Relaxed structures from a DFT study of AlMe2(OiPr) adsorbed on TiN(111), with a full layer of O in the places of the next N

They can include metastable forms and reference structures, such as a clean host or a free molecule. Learned potentials proposed many of the starting structures, and made any amorphous part.

A slab (AlC5H13N36O25Ti48), relaxed in r2SCAN+rVV10 with the first 48 atoms held:
128
Lattice="10.3475 0 0 -5.1737 8.9612 0 0 0 33" pbc="T T F"
O 1.725 0 5
O 6.898 0 5
O -0.862 1.494 5
O 4.311 1.494 5
O 1.725 2.987 5
O 6.898 2.987 5
O -0.862 4.481 5
O 4.311 4.481 5
O -3.449 5.974 5
O 1.725 5.974 5
O -0.862 7.468 5
O 4.311 7.468 5
Ti 3.449 0 5.95
Ti 8.623 0 5.95
Ti 0.862 1.494 5.95
Ti 6.036 1.494 5.95
Ti -1.725 2.987 5.95
Ti 3.449 2.987 5.95
Ti 0.862 4.481 5.95
Ti 6.036 4.481 5.95
Ti -1.725 5.974 5.95
Ti 3.449 5.974 5.95
Ti -4.311 7.468 5.95
Ti 0.862 7.468 5.95
N 0 0 7.17
N 5.174 0 7.17
N 2.587 1.494 7.17
N 7.761 1.494 7.17
N 0 2.987 7.17
N 5.174 2.987 7.17
N -2.587 4.481 7.17
N 2.587 4.481 7.17
N 0 5.974 7.17
N 5.174 5.974 7.17
N -2.587 7.468 7.17
N 2.587 7.468 7.17
Ti 1.725 0 8.389
Ti 6.898 0 8.389
Ti -0.862 1.494 8.389
Ti 4.311 1.494 8.389
Ti 1.725 2.987 8.389
Ti 6.898 2.987 8.389
Ti -0.862 4.481 8.389
Ti 4.311 4.481 8.389
Ti -3.449 5.974 8.389
Ti 1.725 5.974 8.389
Ti -0.862 7.468 8.389
Ti 4.311 7.468 8.389
N 3.454 0.005 9.613
N 8.623 0.007 9.616
N 0.846 1.494 9.599
N 6.043 1.494 9.607
N 3.454 2.987 9.614
N 8.622 2.982 9.617
N 0.859 4.481 9.617
N 6.035 4.473 9.615
N -1.718 5.99 9.597
N 3.453 5.961 9.599
N -4.314 7.472 9.616
N 0.861 7.476 9.615
Ti 2.543 1.495 10.782
Ti -0.008 2.968 10.847
Ti -2.562 4.514 10.768
Ti 2.602 4.474 10.839
Ti -0.007 6 10.82
Ti 5.167 5.956 10.812
Ti 2.608 7.439 10.775
Ti -2.568 7.479 10.834
Ti -0.009 0.022 10.852
Ti 5.193 0.051 10.878
Ti 7.72 1.497 10.891
Ti 5.194 2.941 10.869
N 4.257 1.497 12.009
N 6.932 3.041 12.01
N 4.31 4.493 12.044
N -3.438 5.983 12.045
N -0.859 7.46 12.048
N 1.758 8.912 12.016
N 1.717 0.008 12.066
N 9.48 1.495 12.074
N 1.717 2.984 12.07
N -0.865 4.487 12.062
N 1.733 5.97 12.056
N 4.31 7.463 12.066
Ti 3.475 0.022 13.18
Ti 3.482 2.972 13.187
Ti 8.58 2.971 13.246
Ti 6.066 4.458 13.185
Ti 0.889 7.505 13.201
Ti 8.575 0.033 13.253
Ti 0.836 1.506 13.301
Ti 0.874 4.479 13.36
Ti -1.72 5.967 13.363
Ti 3.459 6.006 13.362
Ti -4.312 7.494 13.351
O 0.005 3.003 14.24
O 2.589 4.494 14.216
O 7.751 4.489 14.24
O -0.007 5.963 14.223
O 5.174 5.982 14.218
O -2.591 7.448 14.208
O 2.577 7.462 14.243
O -5.167 8.948 14.242
O 5.188 3.022 14.288
O -0.002 8.953 14.321
O 2.669 1.483 14.42
O 7.732 1.492 14.424
Ti 5.947 1.505 14.926
Al 2.925 1.407 16.275
H 6.91 3.347 16.345
O 4.851 1.56 16.533
H 2.588 3.96 16.708
H -1.979 7.835 16.737
H -3.681 8.269 16.694
H 1.089 3.067 16.804
C -2.693 8.616 17.01
C 2.153 3.023 17.062
H 7.407 1.87 17.244
C 6.791 2.777 17.277
H 4.74 3.359 17.535
C 5.342 2.447 17.582
H 7.211 3.416 18.055
H -2.709 8.677 18.105
H 2.211 3.018 18.156
C 5.165 1.762 18.918
H 5.746 0.839 18.952
H 4.117 1.516 19.092
H 5.501 2.419 19.721

A slab (AlC5H13N36O25Ti48), relaxed in r2SCAN+rVV10 with the first 48 atoms held:
128
Lattice="10.3475 0 0 -5.1737 8.9612 0 0 0 33" pbc="T T F"
O 1.725 0 5
O 6.898 0 5
O -0.862 1.494 5
O 4.311 1.494 5
O 1.725 2.987 5
O 6.898 2.987 5
O -0.862 4.481 5
O 4.311 4.481 5
O -3.449 5.974 5
O 1.725 5.974 5
O -0.862 7.468 5
O 4.311 7.468 5
Ti 3.449 0 5.95
Ti 8.623 0 5.95
Ti 0.862 1.494 5.95
Ti 6.036 1.494 5.95
Ti -1.725 2.987 5.95
Ti 3.449 2.987 5.95
Ti 0.862 4.481 5.95
Ti 6.036 4.481 5.95
Ti -1.725 5.974 5.95
Ti 3.449 5.974 5.95
Ti -4.311 7.468 5.95
Ti 0.862 7.468 5.95
N 0 0 7.17
N 5.174 0 7.17
N 2.587 1.494 7.17
N 7.761 1.494 7.17
N 0 2.987 7.17
N 5.174 2.987 7.17
N -2.587 4.481 7.17
N 2.587 4.481 7.17
N 0 5.974 7.17
N 5.174 5.974 7.17
N -2.587 7.468 7.17
N 2.587 7.468 7.17
Ti 1.725 0 8.389
Ti 6.898 0 8.389
Ti -0.862 1.494 8.389
Ti 4.311 1.494 8.389
Ti 1.725 2.987 8.389
Ti 6.898 2.987 8.389
Ti -0.862 4.481 8.389
Ti 4.311 4.481 8.389
Ti -3.449 5.974 8.389
Ti 1.725 5.974 8.389
Ti -0.862 7.468 8.389
Ti 4.311 7.468 8.389
N 8.63 0 9.615
N 0.863 1.486 9.617
N 6.037 1.496 9.616
N -1.718 2.978 9.591
N 3.455 2.998 9.596
N 0.865 4.484 9.616
N 6.033 4.489 9.613
N -1.727 5.982 9.612
N 3.455 5.977 9.616
N -4.312 7.471 9.607
N 0.853 7.469 9.595
N -1.728 8.958 9.617
Ti 2.605 1.528 10.792
Ti 7.784 1.5 10.825
Ti -0.013 2.973 10.817
Ti 5.163 3.01 10.825
Ti -2.567 4.45 10.777
Ti 2.61 4.481 10.83
Ti -0.007 5.997 10.826
Ti 2.552 7.474 10.793
Ti -0.003 8.946 10.827
Ti 5.198 6.023 10.882
Ti -2.636 7.475 10.874
Ti -5.146 8.92 10.881
N -0.865 1.503 12.05
N 6.908 2.984 12.05
N -0.858 4.473 12.048
N -3.423 5.936 12.019
N 4.289 7.478 12.049
N 1.731 0.024 12.051
N 6.887 0 12.057
N 4.307 1.508 12.056
N 1.735 2.997 12.053
N 4.309 4.479 12.059
N 1.719 5.985 12.058
N -0.853 7.471 12.053
Ti 3.416 0.013 13.209
Ti 0.897 1.51 13.191
Ti 6.061 4.511 13.202
Ti -1.75 5.973 13.195
Ti 3.471 6.016 13.213
Ti 3.429 8.946 13.193
Ti 6.044 1.499 13.326
Ti -1.727 3.016 13.347
Ti 0.869 4.498 13.328
Ti 3.462 2.998 13.379
Ti 0.867 7.478 13.372
O 5.182 0.003 14.227
O 2.591 1.504 14.236
O 7.758 1.518 14.224
O -0.013 3.004 14.217
O 5.172 2.977 14.229
O -2.583 4.482 14.236
O 2.579 4.469 14.229
O 0.008 5.974 14.225
O 2.579 7.47 14.236
O 5.174 5.933 14.366
O -2.532 7.446 14.356
O 10.255 0.153 14.525
Ti -4.298 7.478 14.696
Al -0.285 0.523 16.411
O -4.423 7.896 16.535
H 1.725 2.15 16.565
H -3.049 5.551 16.61
H 2.665 8.196 16.65
H 7.598 0.953 16.942
H -1.733 7.721 16.863
H 0.215 2.959 16.962
C 8.29 0.121 17.1
C 0.766 2.021 17.071
H 5.703 5.404 17.379
C 6.704 5.822 17.489
C -3.693 7.324 17.665
C -2.325 7.967 17.746
H 2.769 0.09 17.824
H 0.967 1.893 18.141
H 3.17 8.913 18.182
H 7.179 5.363 18.358
H -4.293 7.582 18.545
H -1.798 7.593 18.626

A slab (AlC5H13N36O25Ti48), relaxed in rev-vdW-DF2 with the first 48 atoms held:
128
Lattice="10.362 0 0 -5.181 8.9737 0 0 0 33.0462" pbc="T T F"
O 1.727 0 5.007
O 6.908 0 5.007
O -0.863 1.496 5.007
O 4.317 1.496 5.007
O 1.727 2.991 5.007
O 6.908 2.991 5.007
O -0.863 4.487 5.007
O 4.317 4.487 5.007
O -3.454 5.982 5.007
O 1.727 5.982 5.007
O -0.863 7.479 5.007
O 4.317 7.479 5.007
Ti 3.454 0 5.958
Ti 8.635 0 5.958
Ti 0.863 1.496 5.958
Ti 6.045 1.496 5.958
Ti -1.727 2.991 5.958
Ti 3.454 2.991 5.958
Ti 0.863 4.487 5.958
Ti 6.045 4.487 5.958
Ti -1.727 5.982 5.958
Ti 3.454 5.982 5.958
Ti -4.317 7.479 5.958
Ti 0.863 7.479 5.958
N 0 0 7.18
N 5.181 0 7.18
N 2.591 1.496 7.18
N 7.772 1.496 7.18
N 0 2.991 7.18
N 5.181 2.991 7.18
N -2.591 4.487 7.18
N 2.591 4.487 7.18
N 0 5.982 7.18
N 5.181 5.982 7.18
N -2.591 7.479 7.18
N 2.591 7.479 7.18
Ti 1.727 0 8.401
Ti 6.908 0 8.401
Ti -0.863 1.496 8.401
Ti 4.317 1.496 8.401
Ti 1.727 2.991 8.401
Ti 6.908 2.991 8.401
Ti -0.863 4.487 8.401
Ti 4.317 4.487 8.401
Ti -3.454 5.982 8.401
Ti 1.727 5.982 8.401
Ti -0.863 7.479 8.401
Ti 4.317 7.479 8.401
N 3.459 0.005 9.626
N 8.635 0.007 9.629
N 0.848 1.496 9.611
N 6.052 1.496 9.621
N 3.459 2.991 9.626
N 8.634 2.986 9.63
N 0.861 4.487 9.63
N 6.043 4.479 9.628
N -1.72 5.999 9.61
N 3.459 5.97 9.612
N -4.32 7.482 9.628
N 0.862 7.486 9.628
Ti 2.548 1.497 10.8
Ti -2.566 4.52 10.786
Ti -0.006 6.005 10.836
Ti 5.175 5.967 10.828
Ti 2.612 7.45 10.793
Ti -2.574 7.488 10.847
Ti -0.006 0.02 10.865
Ti 5.2 0.048 10.889
Ti 7.733 1.498 10.902
Ti 5.2 2.948 10.88
Ti -0.006 2.974 10.861
Ti 2.604 4.482 10.853
N 4.269 1.499 12.026
N 6.94 3.04 12.028
N 1.758 8.929 12.035
N 1.72 0.007 12.08
N 9.494 1.497 12.089
N 1.721 2.988 12.084
N -0.866 4.492 12.077
N 4.316 4.498 12.06
N -3.443 5.991 12.06
N 1.735 5.978 12.071
N -0.861 7.471 12.063
N 4.315 7.475 12.081
Ti 3.476 0.024 13.197
Ti 3.484 2.975 13.204
Ti 6.076 4.466 13.203
Ti 0.893 7.511 13.218
Ti 8.59 0.028 13.27
Ti 0.839 1.507 13.319
Ti 8.595 2.98 13.264
Ti 0.875 4.484 13.37
Ti -1.721 5.979 13.378
Ti 3.465 6.008 13.379
Ti -4.318 7.503 13.362
O 2.594 4.497 14.244
O 5.182 5.988 14.246
O -2.593 7.461 14.235
O 0.006 3.004 14.268
O 5.194 3.024 14.309
O 7.762 4.495 14.265
O -0.007 5.972 14.251
O 2.581 7.473 14.268
O -5.173 8.963 14.27
O -0.005 8.963 14.343
O 2.676 1.485 14.449
O 7.748 1.494 14.451
Ti 5.959 1.504 14.953
Al 2.94 1.411 16.325
H 6.912 3.424 16.443
O 4.902 1.566 16.587
H 2.633 3.979 16.773
H -1.968 7.834 16.77
H -3.682 8.285 16.757
H 1.109 3.095 16.86
C 2.18 3.039 17.121
C -2.678 8.622 17.062
H 7.486 1.93 17.285
C 6.83 2.816 17.362
C 5.394 2.416 17.673
H 4.76 3.318 17.683
H 2.239 3.017 18.223
H 7.236 3.444 18.168
H -2.675 8.682 18.164
H 5.872 0.746 18.961
C 5.262 1.661 18.983
H 4.218 1.376 19.171
H 5.603 2.292 19.816

A slab (AlC5H13N36O25Ti48), relaxed in vdW-DF2 with the first 48 atoms held:
128
Lattice="10.6041 0 0 -5.3021 9.1834 0 0 0 33.8184" pbc="T T F"
O 1.768 0 5.124
O 7.069 0 5.124
O -0.883 1.531 5.124
O 4.418 1.531 5.124
O 1.768 3.061 5.124
O 7.069 3.061 5.124
O -0.883 4.592 5.124
O 4.418 4.592 5.124
O -3.535 6.122 5.124
O 1.768 6.122 5.124
O -0.883 7.653 5.124
O 4.418 7.653 5.124
Ti 3.534 0 6.098
Ti 8.837 0 6.098
Ti 0.883 1.531 6.098
Ti 6.186 1.531 6.098
Ti -1.768 3.061 6.098
Ti 3.534 3.061 6.098
Ti 0.883 4.592 6.098
Ti 6.186 4.592 6.098
Ti -1.768 6.122 6.098
Ti 3.534 6.122 6.098
Ti -4.418 7.653 6.098
Ti 0.883 7.653 6.098
N 0 0 7.348
N 5.302 0 7.348
N 2.651 1.531 7.348
N 7.953 1.531 7.348
N 0 3.061 7.348
N 5.302 3.061 7.348
N -2.651 4.592 7.348
N 2.651 4.592 7.348
N 0 6.122 7.348
N 5.302 6.122 7.348
N -2.651 7.653 7.348
N 2.651 7.653 7.348
Ti 1.768 0 8.597
Ti 7.069 0 8.597
Ti -0.883 1.531 8.597
Ti 4.418 1.531 8.597
Ti 1.768 3.061 8.597
Ti 7.069 3.061 8.597
Ti -0.883 4.592 8.597
Ti 4.418 4.592 8.597
Ti -3.535 6.122 8.597
Ti 1.768 6.122 8.597
Ti -0.883 7.653 8.597
Ti 4.418 7.653 8.597
N 3.537 0.005 9.85
N 0.865 1.531 9.834
N 6.195 1.53 9.841
N 3.537 3.061 9.85
N -1.761 6.138 9.832
N 3.539 6.109 9.834
N 8.838 0.005 9.854
N 8.838 3.057 9.854
N 0.879 4.592 9.856
N 6.185 4.585 9.851
N 0.884 7.66 9.852
N 6.181 7.656 9.855
Ti 2.597 1.53 11.044
Ti -2.62 4.632 11.034
Ti 2.677 7.617 11.041
Ti -0.007 0.025 11.124
Ti 5.327 0.065 11.149
Ti -0.008 3.039 11.12
Ti 5.326 3.001 11.139
Ti 2.669 4.591 11.11
Ti 5.291 6.098 11.076
Ti -0.013 6.152 11.084
Ti -2.63 7.657 11.104
Ti 7.9 1.533 11.174
N 4.349 1.533 12.29
N 7.11 3.125 12.292
N 4.419 4.601 12.336
N -3.523 6.126 12.336
N 1.775 6.121 12.347
N -0.882 7.647 12.341
N 1.807 9.125 12.301
N 1.76 0.01 12.362
N 9.714 1.532 12.373
N 1.76 3.054 12.366
N -0.888 4.6 12.356
N 4.414 7.645 12.362
Ti 3.563 0.03 13.497
Ti 3.573 3.038 13.502
Ti 6.213 4.554 13.497
Ti 0.908 7.7 13.512
Ti 8.781 0.048 13.584
Ti 8.789 3.034 13.577
Ti 0.856 1.546 13.651
Ti 0.895 4.588 13.684
Ti -4.424 7.685 13.677
Ti -1.768 6.104 13.752
Ti 3.543 6.163 13.751
O -2.654 7.624 14.544
O 5.31 0.006 14.648
O 0.01 3.08 14.579
O 5.329 3.073 14.609
O 2.656 4.615 14.55
O 7.942 4.606 14.581
O -0.016 6.11 14.561
O 5.295 6.13 14.556
O 2.64 7.643 14.583
O -5.291 9.171 14.58
O 2.748 1.523 14.782
O 7.899 1.532 14.788
Ti 6.085 1.537 15.31
Al 2.999 1.473 16.675
O 4.999 1.618 16.96
H 6.917 3.586 17
H 2.74 4.042 17.147
H -2.069 8.098 17.132
H -3.766 8.57 17.126
H 1.193 3.213 17.178
C -2.762 8.891 17.424
C 2.247 3.12 17.467
H 7.61 2.083 17.683
C 6.904 2.904 17.856
C 5.493 2.378 18.149
H 4.811 3.222 18.271
H -2.754 8.95 18.52
H 2.274 3.085 18.563
H 7.275 3.47 18.713
H 6.078 0.588 19.225
C 5.435 1.46 19.371
H 4.418 1.11 19.55
H 5.776 2 20.257

A slab (N36O24Ti48), relaxed in rev-vdW-DF2 with the first 48 atoms held:
108
Lattice="10.362 0 0 -5.181 8.9737 0 0 0 33.0462" pbc="T T F"
O 1.727 0 5.007
O 6.908 0 5.007
O -0.863 1.496 5.007
O 4.317 1.496 5.007
O 1.727 2.991 5.007
O 6.908 2.991 5.007
O -0.863 4.487 5.007
O 4.317 4.487 5.007
O -3.454 5.982 5.007
O 1.727 5.982 5.007
O -0.863 7.479 5.007
O 4.317 7.479 5.007
Ti 3.454 0 5.958
Ti 8.635 0 5.958
Ti 0.863 1.496 5.958
Ti 6.045 1.496 5.958
Ti -1.727 2.991 5.958
Ti 3.454 2.991 5.958
Ti 0.863 4.487 5.958
Ti 6.045 4.487 5.958
Ti -1.727 5.982 5.958
Ti 3.454 5.982 5.958
Ti -4.317 7.479 5.958
Ti 0.863 7.479 5.958
N 0 0 7.18
N 5.181 0 7.18
N 2.591 1.496 7.18
N 7.772 1.496 7.18
N 0 2.991 7.18
N 5.181 2.991 7.18
N -2.591 4.487 7.18
N 2.591 4.487 7.18
N 0 5.982 7.18
N 5.181 5.982 7.18
N -2.591 7.479 7.18
N 2.591 7.479 7.18
Ti 1.727 0 8.401
Ti 6.908 0 8.401
Ti -0.863 1.496 8.401
Ti 4.317 1.496 8.401
Ti 1.727 2.991 8.401
Ti 6.908 2.991 8.401
Ti -0.863 4.487 8.401
Ti 4.317 4.487 8.401
Ti -3.454 5.982 8.401
Ti 1.727 5.982 8.401
Ti -0.863 7.479 8.401
Ti 4.317 7.479 8.401
N 3.455 0.002 9.622
N 8.636 0.002 9.622
N 0.865 1.498 9.622
N 6.045 1.498 9.622
N -1.726 2.993 9.622
N 3.455 2.993 9.622
N 0.865 4.489 9.622
N 6.045 4.489 9.622
N -1.726 5.984 9.622
N 3.455 5.985 9.622
N -4.316 7.48 9.622
N 0.865 7.48 9.622
Ti 0.002 0.004 10.834
Ti 5.183 0.004 10.834
Ti 2.592 1.499 10.834
Ti 7.773 1.499 10.835
Ti 0.002 2.995 10.834
Ti 5.183 2.995 10.834
Ti -2.588 4.49 10.834
Ti 2.592 4.491 10.834
Ti 0.002 5.986 10.834
Ti 5.183 5.987 10.833
Ti -2.589 7.482 10.834
Ti 2.592 7.482 10.834
N 1.729 0.003 12.072
N 6.91 0.003 12.073
N -0.862 1.499 12.072
N 4.319 1.499 12.073
N 1.729 2.994 12.072
N 6.91 2.994 12.072
N -0.862 4.49 12.073
N 4.319 4.49 12.072
N -3.452 5.986 12.072
N 1.729 5.985 12.072
N -0.862 7.481 12.072
N 4.319 7.481 12.073
Ti 3.46 0.01 13.318
Ti 8.641 0.012 13.318
Ti 0.869 1.506 13.319
Ti 6.051 1.507 13.319
Ti -1.72 3.003 13.318
Ti 3.46 3.002 13.319
Ti 0.87 4.499 13.318
Ti 6.051 4.498 13.318
Ti -1.72 5.994 13.319
Ti 3.46 5.994 13.319
Ti -4.312 7.489 13.319
Ti 0.87 7.49 13.317
O 0.001 0.002 14.254
O 5.181 0.002 14.254
O 2.592 1.498 14.253
O 7.773 1.498 14.254
O 0.001 2.993 14.253
O 5.181 2.993 14.254
O -2.59 4.489 14.254
O 2.592 4.488 14.254
O 0 5.984 14.254
O 5.182 5.984 14.253
O -2.59 7.48 14.254
O 2.592 7.48 14.254

A slab (N36O24Ti48), relaxed in vdW-DF2 with the first 48 atoms held:
108
Lattice="10.6041 0 0 -5.3021 9.1834 0 0 0 33.8184" pbc="T T F"
O 1.768 0 5.124
O 7.069 0 5.124
O -0.883 1.531 5.124
O 4.418 1.531 5.124
O 1.768 3.061 5.124
O 7.069 3.061 5.124
O -0.883 4.592 5.124
O 4.418 4.592 5.124
O -3.535 6.122 5.124
O 1.768 6.122 5.124
O -0.883 7.653 5.124
O 4.418 7.653 5.124
Ti 3.534 0 6.098
Ti 8.837 0 6.098
Ti 0.883 1.531 6.098
Ti 6.186 1.531 6.098
Ti -1.768 3.061 6.098
Ti 3.534 3.061 6.098
Ti 0.883 4.592 6.098
Ti 6.186 4.592 6.098
Ti -1.768 6.122 6.098
Ti 3.534 6.122 6.098
Ti -4.418 7.653 6.098
Ti 0.883 7.653 6.098
N 0 0 7.348
N 5.302 0 7.348
N 2.651 1.531 7.348
N 7.953 1.531 7.348
N 0 3.061 7.348
N 5.302 3.061 7.348
N -2.651 4.592 7.348
N 2.651 4.592 7.348
N 0 6.122 7.348
N 5.302 6.122 7.348
N -2.651 7.653 7.348
N 2.651 7.653 7.348
Ti 1.768 0 8.597
Ti 7.069 0 8.597
Ti -0.883 1.531 8.597
Ti 4.418 1.531 8.597
Ti 1.768 3.061 8.597
Ti 7.069 3.061 8.597
Ti -0.883 4.592 8.597
Ti 4.418 4.592 8.597
Ti -3.535 6.122 8.597
Ti 1.768 6.122 8.597
Ti -0.883 7.653 8.597
Ti 4.418 7.653 8.597
N 3.536 0.001 9.848
N 8.838 0.001 9.848
N 0.884 1.532 9.848
N 6.186 1.532 9.848
N -1.767 3.062 9.848
N 3.535 3.063 9.848
N 0.884 4.593 9.848
N 6.186 4.593 9.848
N -1.766 6.124 9.848
N 3.535 6.124 9.848
N -4.418 7.654 9.848
N 0.884 7.654 9.848
Ti 0.001 0.002 11.088
Ti 5.303 0.002 11.088
Ti 2.652 1.532 11.087
Ti 7.954 1.532 11.088
Ti 0.001 3.062 11.088
Ti 5.303 3.062 11.087
Ti -2.65 4.593 11.088
Ti 2.652 4.593 11.088
Ti 0 6.124 11.088
Ti 5.303 6.124 11.087
Ti -2.65 7.654 11.088
Ti 2.651 7.654 11.088
N 1.769 0.003 12.353
N 7.071 0.003 12.353
N -0.882 1.534 12.353
N 4.42 1.534 12.353
N 1.769 3.064 12.353
N 7.071 3.064 12.353
N -0.882 4.595 12.353
N 4.42 4.595 12.353
N -3.533 6.126 12.353
N 1.769 6.125 12.353
N -0.882 7.656 12.353
N 4.42 7.656 12.353
Ti 3.545 0.017 13.64
Ti 8.846 0.018 13.639
Ti 0.893 1.548 13.64
Ti 6.196 1.548 13.64
Ti -1.757 3.079 13.639
Ti 3.545 3.078 13.641
Ti 0.894 4.61 13.639
Ti 6.196 4.609 13.639
Ti -1.756 6.14 13.641
Ti 3.545 6.14 13.641
Ti -4.409 7.67 13.64
Ti 0.894 7.671 13.639
O 0.002 0.003 14.563
O 5.303 0.003 14.564
O 2.653 1.533 14.563
O 7.955 1.534 14.564
O 0.002 3.064 14.563
O 5.303 3.064 14.563
O -2.65 4.595 14.563
O 2.653 4.594 14.563
O 0.001 6.125 14.564
O 5.303 6.125 14.563
O -2.65 7.655 14.563
O 2.653 7.655 14.564
